Relaxed structures: ScBi2S4Cl

Films of ScBi2S4Cl with (010) faces were cut to different thicknesses. Each has the bulk's composition, and bare surfaces. Indices refer to the conventional cell of the ordered crystal (C2/m). The in-plane lattice was held at the bulk's, and all atoms relaxed.

ScBi2S4Cl (C2/m), relaxed in HSE06:
{"group": "C2/m", "cell": {"a": 12.659, "b": 3.814, "c": 9.534, "beta": 120.12}, "sites": [["Bi", "4i", 0.2028, 0, 0.7508], ["Cl", "2d", 0, 0.5, 0.5], ["S", "4i", 0.1136, 0.5, 0.9431], ["S", "4i", 0.1751, 0, 0.2966], ["Sc", "2a", 0, 0, 0]]}

The (010) surface of ScBi2S4Cl (C2/m), 3.9 Å film, relaxed in HSE06:
16
Lattice="11.3991 -0.2287 0 -2.4724 9.2078 0 0 0 14.9526" pbc="T T F"
S 1.229 1.728 6.012
S 7.697 7.251 6.012
Cl -1.236 4.604 6.086
S 6.331 3.645 6.364
S 2.596 5.334 6.364
Sc 0 0 7.301
Bi 3.439 0.677 7.416
Bi 5.488 8.302 7.416
Bi 1.024 3.812 7.536
Bi 7.902 5.167 7.536
Sc 4.463 4.49 7.652
S 9.532 0.616 8.589
S -0.605 8.363 8.589
Cl 5.7 -0.114 8.867
S 3.234 2.761 8.941
S 5.693 6.218 8.941

The (010) surface of ScBi2S4Cl (C2/m), 3.9 Å film, relaxed in PBEsol:
16
Lattice="11.5437 0.014 0 -2.3313 8.0383 0 0 0 14.9526" pbc="T T F"
Cl -1.166 4.019 5.902
S 1.405 1.539 5.992
S 7.807 6.514 5.992
S 6.381 2.9 6.423
S 2.831 5.152 6.423
Sc 0 0 7.294
Bi 3.492 0.37 7.452
Bi 1.114 3.656 7.501
Bi 8.099 4.396 7.501
Bi 5.72 7.682 7.452
Sc 4.606 4.026 7.659
S 9.769 1.14 8.529
S -0.556 6.912 8.529
S 3.201 2.488 8.96
S 6.011 5.565 8.96
Cl 5.772 0.007 9.051

The (010) surface of ScBi2S4Cl (C2/m), 3.9 Å film, relaxed in r2SCAN:
16
Lattice="11.5408 -0.1047 0 -2.4141 8.6498 0 0 0 14.9526" pbc="T T F"
S 1.313 1.65 6.002
Cl -1.207 4.325 5.991
S 7.814 6.895 6.002
S 6.401 3.286 6.39
S 2.726 5.259 6.39
Sc 0 0 7.302
Bi 3.481 0.521 7.427
Bi 5.646 8.024 7.427
Bi 1.083 3.752 7.526
Bi 8.044 4.794 7.526
Sc 4.563 4.273 7.65
S 9.703 0.882 8.563
S -0.577 7.663 8.563
Cl 5.77 -0.052 8.961
S 3.25 2.623 8.95
S 5.876 5.922 8.95

The (010) surface of ScBi2S4Cl (C2/m), 5.9 Å film, relaxed in HSE06:
24
Lattice="11.3991 -0.2287 0 -2.4724 9.2078 0 0 0 16.9051" pbc="T T F"
S 6.638 3.672 6.358
S 2.289 5.307 6.358
S 0.869 1.521 6.548
S 8.057 7.458 6.548
Bi 3.108 0.598 6.68
Bi 5.819 8.382 6.68
Sc 4.463 4.49 6.813
Cl -1.236 4.604 6.799
Cl 5.7 -0.114 8.453
Sc 0 0 8.453
S 9.004 0.884 8.453
S 3.555 2.758 8.453
Bi 1.04 4.175 8.453
Bi 7.887 4.804 8.453
S 5.372 6.221 8.453
S -0.077 8.095 8.453
Sc 4.463 4.49 10.092
Cl -1.236 4.604 10.106
Bi 3.108 0.598 10.225
Bi 5.819 8.382 10.225
S 0.869 1.521 10.358
S 8.057 7.458 10.358
S 6.638 3.672 10.547
S 2.289 5.307 10.547

The (010) surface of ScBi2S4Cl (C2/m), 5.9 Å film, relaxed in PBEsol:
24
Lattice="11.5437 0.014 0 -2.3313 8.0383 0 0 0 16.9051" pbc="T T F"
S 6.733 2.936 6.354
S 2.479 5.116 6.354
S 1.143 1.248 6.524
S 8.069 6.805 6.524
Bi 3.307 0.046 6.67
Bi 5.906 8.007 6.67
Cl -1.166 4.019 6.762
Sc 4.606 4.026 6.772
Sc 0 0 8.453
Cl 5.772 0.007 8.453
S 9.289 1.485 8.453
S 3.661 2.497 8.453
Bi 1.226 3.907 8.453
Bi 7.987 4.145 8.453
S 5.551 5.555 8.453
S -0.077 6.568 8.453
Cl -1.166 4.019 10.143
Sc 4.606 4.026 10.134
Bi 3.307 0.046 10.235
Bi 5.906 8.007 10.235
S 1.143 1.248 10.381
S 8.069 6.805 10.381
S 6.733 2.936 10.551
S 2.479 5.116 10.551

The (010) surface of ScBi2S4Cl (C2/m), 5.9 Å film, relaxed in r2SCAN:
24
Lattice="11.5408 -0.1047 0 -2.4141 8.6498 0 0 0 16.9051" pbc="T T F"
S 6.695 3.268 6.344
S 2.431 5.277 6.344
S 0.992 1.414 6.52
S 8.135 7.131 6.52
Bi 3.191 0.366 6.658
Bi 5.936 8.179 6.658
Cl -1.207 4.325 6.772
Sc 4.563 4.273 6.788
Cl 5.77 -0.052 8.453
Sc 0 0 8.453
S 9.188 1.18 8.453
S 3.594 2.648 8.453
Bi 1.152 4.156 8.453
Bi 7.974 4.389 8.453
S 5.533 5.897 8.453
S -0.061 7.366 8.453
Cl -1.207 4.325 10.133
Sc 4.563 4.273 10.117
Bi 3.191 0.366 10.247
Bi 5.936 8.179 10.247
S 0.992 1.414 10.385
S 8.135 7.131 10.385
S 6.695 3.268 10.561
S 2.431 5.277 10.561

The (010) surface of ScBi2S4Cl (C2/m), 7.8 Å film, relaxed in HSE06:
32
Lattice="11.3991 -0.2287 0 -2.4724 9.2078 0 0 0 18.8577" pbc="T T F"
S 6.531 3.851 5.857
S 2.396 5.128 5.857
Cl -1.236 4.604 6.294
S 0.919 1.553 6.455
S 8.007 7.426 6.455
Sc 4.463 4.49 6.893
Bi 3.308 0.573 7.099
Bi 5.619 8.406 7.099
Bi 1.082 3.954 7.645
Bi 7.845 5.025 7.645
Sc 0 0 8.189
Cl 5.7 -0.114 8.519
S 3.572 2.814 8.485
S 5.354 6.165 8.485
S 9.145 0.76 8.711
S -0.218 8.219 8.711
S 6.717 3.5 10.147
S 2.209 5.479 10.147
Cl -1.236 4.604 10.339
S 0.891 1.675 10.372
S 8.036 7.304 10.372
Sc 4.463 4.49 10.669
Bi 3.382 0.535 11.213
Bi 5.545 8.444 11.213
Bi 1.155 3.916 11.759
Bi 7.771 5.063 11.759
Sc 0 0 11.965
S 3.544 2.936 12.402
S 5.383 6.043 12.402
Cl 5.7 -0.114 12.564
S 9.332 0.41 13.001
S -0.405 8.569 13.001

The (010) surface of ScBi2S4Cl (C2/m), 7.8 Å film, relaxed in PBEsol:
32
Lattice="11.5437 0.014 0 -2.3313 8.0383 0 0 0 18.8577" pbc="T T F"
S 6.582 2.901 6.072
S 2.631 5.151 6.072
Cl -1.166 4.019 6.274
S 1.071 1.5 6.465
S 8.142 6.552 6.465
Sc 4.606 4.026 6.937
Bi 3.39 0.386 7.08
Bi 5.823 7.666 7.08
Bi 1.17 3.929 7.768
Bi 8.043 4.123 7.768
Sc 0 0 8.132
S 9.343 1.226 8.608
S 3.564 2.586 8.589
S 5.648 5.466 8.589
S -0.131 6.827 8.608
Cl 5.772 0.007 8.708
Cl -1.166 4.019 10.15
S 6.807 2.815 10.25
S 2.406 5.238 10.25
S 1.042 1.44 10.268
S 8.17 6.612 10.268
Sc 4.606 4.026 10.726
Bi 3.437 0.097 11.089
Bi 5.776 7.955 11.089
Bi 1.217 3.64 11.777
Bi 7.996 4.413 11.777
Sc 0 0 11.921
S 3.535 2.526 12.392
S 5.677 5.526 12.392
Cl 5.772 0.007 12.584
S 9.568 1.139 12.786
S -0.356 6.913 12.786

The (010) surface of ScBi2S4Cl (C2/m), 7.8 Å film, relaxed in r2SCAN:
32
Lattice="11.5408 -0.1047 0 -2.4141 8.6498 0 0 0 18.8577" pbc="T T F"
S 6.608 3.413 5.904
S 2.518 5.132 5.904
Cl -1.207 4.325 6.235
S 0.985 1.53 6.45
S 8.141 7.015 6.45
Sc 4.563 4.273 6.872
Bi 3.353 0.466 7.069
Bi 5.774 8.079 7.069
Bi 1.141 3.945 7.659
Bi 7.986 4.601 7.659
Sc 0 0 8.175
S 3.596 2.708 8.506
S 5.53 5.837 8.506
Cl 5.77 -0.052 8.584
S 9.301 1.017 8.629
S -0.174 7.529 8.629
S 6.803 3.151 10.229
S 2.323 5.394 10.229
Cl -1.207 4.325 10.273
S 0.967 1.565 10.352
S 8.16 6.98 10.352
Sc 4.563 4.273 10.683
Bi 3.422 0.328 11.198
Bi 5.704 8.217 11.198
Bi 1.21 3.806 11.788
Bi 7.916 4.739 11.788
Sc 0 0 11.985
S 3.578 2.742 12.408
S 5.549 5.803 12.408
Cl 5.77 -0.052 12.622
S 9.496 0.755 12.954
S -0.369 7.79 12.954

The (010) surface of ScBi2S4Cl (C2/m), 9.8 Å film, relaxed in HSE06:
40
Lattice="11.3991 -0.2287 0 -2.4724 9.2078 0 0 0 20.8103" pbc="T T F"
S 6.621 3.913 6.058
S 2.305 5.066 6.058
Cl -1.236 4.604 6.547
S 0.737 1.594 6.703
S 8.189 7.385 6.703
Sc 4.463 4.49 6.913
Bi 3.102 0.787 6.957
Bi 5.825 8.192 6.957
Bi 0.993 3.958 7.977
Bi 7.933 5.022 7.977
Cl 5.7 -0.114 8.171
S 9.069 0.972 8.337
S -0.143 8.007 8.337
S 3.588 2.859 8.585
S 5.339 6.12 8.585
Sc 0 0 8.752
Bi 7.413 0.954 10.405
S 0.807 1.578 10.405
S 6.785 3.423 10.405
Sc 4.463 4.49 10.405
Cl -1.236 4.604 10.405
S 2.142 5.556 10.405
S 8.12 7.401 10.405
Bi 1.513 8.026 10.405
Sc 0 0 12.058
S 3.588 2.859 12.225
S 5.339 6.12 12.225
S 9.069 0.972 12.473
S -0.143 8.007 12.473
Cl 5.7 -0.114 12.64
Bi 0.993 3.958 12.834
Bi 7.933 5.022 12.834
Bi 3.102 0.787 13.854
Sc 4.463 4.49 13.897
Bi 5.825 8.192 13.854
S 0.737 1.594 14.107
S 8.189 7.385 14.107
Cl -1.236 4.604 14.263
S 6.621 3.913 14.752
S 2.305 5.066 14.752

The (010) surface of ScBi2S4Cl (C2/m), 9.8 Å film, relaxed in PBEsol:
40
Lattice="11.5437 0.014 0 -2.3313 8.0383 0 0 0 20.8103" pbc="T T F"
S 6.674 3.056 6.138
S 2.538 4.997 6.138
Cl -1.166 4.019 6.506
S 0.875 1.474 6.638
S 8.338 6.578 6.638
Bi 3.174 0.473 6.835
Bi 6.039 7.579 6.835
Sc 4.606 4.026 6.896
Bi 1.162 3.86 8.032
Bi 8.051 4.193 8.032
Cl 5.772 0.007 8.385
S 9.297 1.38 8.368
S -0.085 6.672 8.368
Sc 0 0 8.635
S 3.593 2.52 8.553
S 5.619 5.532 8.553
Bi 7.928 0.404 10.405
S 1.169 1.282 10.405
S 6.823 2.904 10.405
Cl -1.166 4.019 10.405
Sc 4.606 4.026 10.405
S 2.389 5.148 10.405
S 8.043 6.77 10.405
Bi 1.284 7.648 10.405
Sc 0 0 12.176
S 3.593 2.52 12.257
S 5.619 5.532 12.257
Cl 5.772 0.007 12.425
S 9.297 1.38 12.442
S -0.085 6.672 12.442
Bi 1.162 3.86 12.778
Bi 8.051 4.193 12.778
Sc 4.606 4.026 13.914
Bi 3.174 0.473 13.975
Bi 6.039 7.579 13.975
S 0.875 1.474 14.172
S 8.338 6.578 14.172
Cl -1.166 4.019 14.304
S 6.674 3.056 14.672
S 2.538 4.997 14.672

The (010) surface of ScBi2S4Cl (C2/m), 9.8 Å film, relaxed in r2SCAN:
40
Lattice="11.5408 -0.1047 0 -2.4141 8.6498 0 0 0 20.8103" pbc="T T F"
S 6.679 3.489 6.035
S 2.448 5.056 6.035
Cl -1.207 4.325 6.439
S 0.802 1.562 6.648
S 8.325 6.983 6.648
Bi 3.133 0.649 6.871
Sc 4.563 4.273 6.872
Bi 5.993 7.896 6.871
Bi 1.081 3.951 7.93
Bi 8.046 4.595 7.93
Cl 5.77 -0.052 8.274
S 9.246 1.211 8.288
S -0.12 7.334 8.288
S 3.599 2.71 8.546
S 5.528 5.835 8.546
Sc 0 0 8.704
Bi 7.733 0.705 10.405
S 1.028 1.411 10.405
S 6.829 3.134 10.405
Cl -1.207 4.325 10.405
Sc 4.563 4.273 10.405
S 2.298 5.411 10.405
S 8.099 7.134 10.405
Bi 1.394 7.84 10.405
Sc 0 0 12.106
S 3.599 2.71 12.265
S 5.528 5.835 12.265
Cl 5.77 -0.052 12.536
S 9.246 1.211 12.522
S -0.12 7.334 12.522
Bi 1.081 3.951 12.88
Bi 8.046 4.595 12.88
Bi 3.133 0.649 13.939
Sc 4.563 4.273 13.938
Bi 5.993 7.896 13.939
S 0.802 1.562 14.162
S 8.325 6.983 14.162
Cl -1.207 4.325 14.371
S 6.679 3.489 14.776
S 2.448 5.056 14.776
